Relaxed structures: R-3 MgTiO3(01-12) on R-3m KPrO2(10-14)

2 cells of MgTiO3(01-12) on 2 of KPrO2(10-14), with [2-201] along [1-210]; the film is strained by +3.9% and −4.2% in the plane and +0.3% along its normal. The learned potential PET-MAD placed the film on the substrate, for up to three pairs of terminations. DFT then relaxed up to 6 Å on each side of the interface, with the rest of the substrate held and the rest of the film rigid, and the same atoms of each slab alone.

The interface (14 K, 20 Mg, 88 O, 14 Pr and 20 Ti atoms), relaxed in r2SCAN+rVV10:
156
Lattice="7.2941 0 0 0 7.5 0 0 0 48" pbc="T T F"
K 0.005 4.317 6.65
K 3.652 4.317 6.65
Pr 3.644 0.465 6.828
Pr 7.291 0.465 6.828
O 1.821 6.493 6.762
O 5.468 6.493 6.762
O 1.822 2.133 7.016
O 5.469 2.133 7.016
O 0.001 0.746 9.179
O 3.648 0.746 9.179
Pr 1.82 2.377 9.386
Pr 5.467 2.377 9.386
K 1.826 6.088 9.441
K 5.473 6.088 9.441
O 0 3.954 9.628
O 3.647 3.954 9.628
O 1.823 2.56 11.881
O 5.471 2.56 11.881
K 0 0.406 12.07
K 3.647 0.406 12.07
Pr 0 4.156 12.07
Pr 3.647 4.156 12.07
O 1.823 5.753 12.259
O 5.471 5.753 12.259
O 0 4.333 14.494
O 3.647 4.333 14.494
K 1.823 2.18 14.683
K 5.471 2.18 14.683
Pr 1.823 5.93 14.683
Pr 5.471 5.93 14.683
O 0 0.026 14.872
O 3.647 0.026 14.872
O 1.823 6.107 17.108
O 5.471 6.107 17.108
Pr 0 0.203 17.297
Pr 3.647 0.203 17.297
K 0 3.953 17.297
K 3.647 3.953 17.297
O 1.823 1.8 17.486
O 5.471 1.8 17.486
O 3.657 0.375 19.699
O 7.282 0.397 19.693
K 1.81 5.693 19.848
Pr 1.842 1.946 19.913
Pr 5.459 1.996 19.943
K 5.509 5.729 19.892
O 3.605 3.578 20.111
O 0.027 3.511 20.169
O 5.33 2.204 22.348
K 3.754 0.009 22.387
O 1.706 5.405 22.416
K 0.089 7.47 22.352
O 1.936 1.907 22.527
Pr 3.661 3.934 22.547
Pr 0.047 3.783 22.566
O 5.583 5.335 22.642
O 0.005 2.342 24.402
O 2.372 3.647 24.415
O 3.646 6.087 24.41
O 6.043 7.422 24.371
Mg 5.405 1.794 24.469
Ti 1.799 1.855 24.495
Mg 1.763 5.591 24.534
Ti 5.443 5.73 24.568
O 1.494 0.044 25.146
O 5.116 3.769 25.099
O 7.266 5.066 25.132
O 3.607 1.376 25.202
Ti 7.024 3.449 26.131
Ti 3.39 7.22 26.121
Mg 3.384 3.611 26.161
Mg 7.031 7.434 26.165
O 1.398 2.687 26.489
O 5.074 6.472 26.5
O 6.114 1.702 26.607
O 2.48 5.439 26.609
O 2.793 0.211 27.829
O 6.432 3.968 27.83
O 3.873 2.871 27.994
O 0.232 6.631 27.981
Mg 1.971 2.085 28.285
Ti 5.569 2.11 28.319
Mg 5.623 5.839 28.288
Ti 1.928 5.859 28.307
O 5.37 0.409 29.04
O 1.723 4.158 29.038
O 0.177 1.797 29.135
O 3.828 5.545 29.134
Ti 7.264 0.096 29.845
Ti 3.617 3.846 29.845
Mg 3.59 0.096 29.863
Mg 7.237 3.846 29.863
O 5.319 3.081 30.141
O 1.671 6.831 30.141
O 2.762 1.988 30.252
O 6.409 5.738 30.252
O 6.703 0.487 31.582
O 3.056 4.237 31.582
O 0.498 3.143 31.692
O 4.145 6.893 31.692
Ti 2.199 2.379 31.989
Mg 5.873 2.38 31.971
Mg 2.226 6.13 31.971
Ti 5.846 6.129 31.989
O 1.984 0.688 32.728
O 5.631 4.438 32.728
O 4.091 2.052 32.807
O 0.444 5.802 32.807
Ti 3.876 0.362 33.547
Ti 0.229 4.112 33.547
Mg 0.202 0.362 33.565
Mg 3.849 4.112 33.565
O 1.93 3.347 33.842
O 5.577 7.097 33.842
O 6.668 2.254 33.954
O 3.021 6.004 33.954
O 3.315 0.753 35.283
O 6.962 4.503 35.283
O 4.404 3.409 35.394
O 0.757 7.159 35.394
Mg 2.485 2.646 35.673
Ti 6.105 2.646 35.691
Ti 2.458 6.396 35.691
Mg 6.132 6.396 35.673
O 5.889 0.954 36.429
O 2.242 4.704 36.429
O 0.705 2.341 36.501
O 4.352 6.091 36.501
Ti 0.49 0.646 37.241
Mg 4.106 0.622 37.243
Mg 0.459 4.372 37.243
Ti 4.137 4.396 37.241
O 5.842 3.631 37.54
O 2.195 7.381 37.54
O 3.318 2.51 37.692
O 6.965 6.26 37.692
O 7.223 1.074 38.935
O 3.576 4.824 38.935
O 1.041 3.714 39.062
O 4.688 7.464 39.062
Mg 6.3 2.897 39.385
Mg 2.653 6.647 39.385
Ti 2.843 2.875 39.452
Ti 6.49 6.625 39.452
O 2.463 1.227 40.184
O 6.11 4.977 40.184
O 4.554 2.646 40.312
O 0.907 6.396 40.312
Ti 4.429 0.641 40.775
Ti 0.782 4.391 40.775
Mg 0.638 1.012 40.895
Mg 4.285 4.762 40.895
O 6.131 0.255 41.197
O 2.484 4.005 41.197
O 0.014 2.868 41.304
O 3.661 6.617 41.304

The strained slab of R-3 MgTiO3(01-12) alone (20 Mg, 60 O and 20 Ti atoms), relaxed in r2SCAN+rVV10:
100
Lattice="7.2941 0 0 0 7.5 0 0 0 30.24" pbc="T T F"
O 2.442 3.684 6.583
O 6.09 7.434 6.583
O 7.245 2.561 6.688
O 3.598 6.311 6.688
Mg 5.45 1.789 6.981
Mg 1.804 5.539 6.98
Ti 1.651 2.168 7.109
Ti 5.298 5.918 7.109
O 1.528 0.173 7.567
O 5.175 3.923 7.567
O 3.628 1.583 7.71
O 7.275 5.333 7.709
Ti 6.888 3.686 8.428
Ti 3.241 7.436 8.428
Mg 3.436 3.659 8.493
Mg 7.083 7.409 8.493
O 1.396 2.847 8.825
O 5.043 6.597 8.825
O 6.167 1.727 8.947
O 2.52 5.477 8.947
O 2.762 0.295 10.19
O 6.409 4.045 10.19
O 3.889 2.927 10.342
O 0.242 6.677 10.342
Mg 1.971 2.179 10.641
Ti 5.594 2.156 10.642
Ti 1.947 5.906 10.642
Mg 5.618 5.929 10.641
O 5.379 0.461 11.381
O 1.732 4.211 11.381
O 0.183 1.861 11.472
O 3.83 5.611 11.472
Mg 3.602 0.155 12.21
Ti 7.276 0.155 12.192
Ti 3.629 3.905 12.192
Mg 7.249 3.905 12.21
O 5.33 3.14 12.488
O 1.683 6.89 12.488
O 2.774 2.047 12.6
O 6.421 5.797 12.6
O 6.715 0.546 13.929
O 3.068 4.296 13.929
O 0.51 3.202 14.04
O 4.157 6.952 14.04
Ti 2.211 2.438 14.336
Mg 5.885 2.439 14.319
Mg 2.238 6.189 14.319
Ti 5.858 6.188 14.336
O 1.996 0.747 15.075
O 5.643 4.497 15.075
O 4.103 2.111 15.155
O 0.456 5.861 15.155
Mg 0.214 0.421 15.912
Ti 3.888 0.421 15.894
Ti 0.241 4.171 15.894
Mg 3.861 4.171 15.912
O 1.942 3.406 16.19
O 5.589 7.156 16.19
O 6.68 2.313 16.301
O 3.033 6.063 16.301
O 3.327 0.812 17.631
O 6.974 4.562 17.631
O 4.416 3.468 17.741
O 0.769 7.218 17.741
Mg 2.497 2.705 18.02
Ti 6.117 2.704 18.038
Ti 2.47 6.455 18.038
Mg 6.144 6.455 18.02
O 5.901 1.013 18.776
O 0.717 2.4 18.848
O 2.254 4.763 18.776
O 4.364 6.15 18.848
Ti 0.502 0.705 19.588
Mg 4.118 0.681 19.59
Mg 0.471 4.431 19.59
Ti 4.149 4.455 19.588
O 5.854 3.69 19.887
O 2.207 7.44 19.887
O 3.33 2.569 20.039
O 6.977 6.319 20.039
O 7.235 1.133 21.282
O 3.588 4.883 21.282
O 4.7 0.023 21.41
O 1.053 3.773 21.41
Mg 6.312 2.956 21.733
Mg 2.665 6.706 21.733
Ti 2.855 2.934 21.799
Ti 6.502 6.684 21.799
O 2.475 1.286 22.531
O 6.122 5.036 22.531
O 4.566 2.705 22.659
O 0.919 6.455 22.659
Ti 4.441 0.7 23.123
Ti 0.794 4.45 23.123
Mg 0.65 1.071 23.242
Mg 4.298 4.821 23.242
O 6.143 0.314 23.544
O 2.496 4.064 23.544
O 0.026 2.926 23.652
O 3.673 6.676 23.652
